Relaxed crystal structures

KCdSb (P4/nmm), relaxed in r2SCAN+rVV10:
{"group": "P4/nmm", "origin": 2, "cell": {"a": 4.786, "c": 8.219}, "sites": [["Cd", "2a", 0.75, 0.25, 0], ["Sb", "2c", 0.25, 0.25, 0.2122], ["K", "2c", 0.25, 0.25, 0.657]]}

K3HgZn2Sb3 (Cmcm), relaxed in r2SCAN+rVV10:
{"group": "Cmcm", "cell": {"a": 13.802, "b": 7.971, "c": 10.277}, "sites": [["K", "4a", 0, 0, 0], ["K", "8e", 0.3361, 0, 0], ["Hg", "4c", 0, 0.3321, 0.25], ["Zn", "8g", 0.3332, 0.3333, 0.25], ["Sb", "4c", 0, 0.6811, 0.25], ["Sb", "8g", 0.3258, 0.6591, 0.25]]}

K3Cd2ZnSb3 (Cmcm), relaxed in r2SCAN+rVV10:
{"group": "Cmcm", "cell": {"a": 14.123, "b": 8.153, "c": 10.179}, "sites": [["K", "4a", 0, 0, 0], ["K", "8e", 0.3345, 0, 0], ["Zn", "4c", 0, 0.3336, 0.25], ["Cd", "8g", 0.3334, 0.3333, 0.25], ["Sb", "4c", 0, 0.653, 0.25], ["Sb", "8g", 0.3403, 0.6736, 0.25]]}

K2CdZnSb2 (Pmma), relaxed in r2SCAN+rVV10:
{"group": "Pmma", "cell": {"a": 10.236, "b": 4.652, "c": 8.081}, "sites": [["K", "2a", 0, 0, 0], ["K", "2d", 0, 0.5, 0.5], ["Zn", "2e", 0.25, 0, 0.3318], ["Sb", "2e", 0.25, 0, 0.6537], ["Cd", "2f", 0.25, 0.5, 0.8349], ["Sb", "2f", 0.25, 0.5, 0.1778]]}

KCdSb (P63/mmc), relaxed in r2SCAN:
{"group": "P6_3/mmc", "cell": {"a": 4.829, "c": 10.278}, "sites": [["K", "2a", 0, 0, 0], ["Cd", "2c", "1/3", "2/3", 0.25], ["Sb", "2d", "1/3", "2/3", 0.75]]}

K3Cd2ZnSb3 (P-62m), relaxed in r2SCAN+rVV10:
{"group": "P-62m", "cell": {"a": 8.168, "c": 10.165}, "sites": [["Cd", "1a", 0, 0, 0], ["Zn", "2c", "1/3", "2/3", 0], ["Sb", "3f", 0.3468, 0, 0], ["Sb", "1b", 0, 0, 0.5], ["Sb", "2d", "1/3", "2/3", 0.5], ["Cd", "3g", 0.3335, 0, 0.5], ["K", "6i", 0.6661, 0, 0.2491]]}

K3Sn3Sb2As (Cmc21), relaxed in r2SCAN+rVV10:
{"group": "Cmc2_1", "cell": {"a": 12.88, "b": 7.433, "c": 12.874}, "sites": [["Sn", "4a", 0, 0.0245, 0], ["Sn", "8b", 0.3464, 0.9888, 0.0001], ["As", "4a", 0, 0.3315, 0.1125], ["Sb", "8b", 0.3319, 0.3353, 0.1051], ["K", "4a", 0, 0.6584, 0.284], ["K", "8b", 0.337, 0.6702, 0.2976]]}
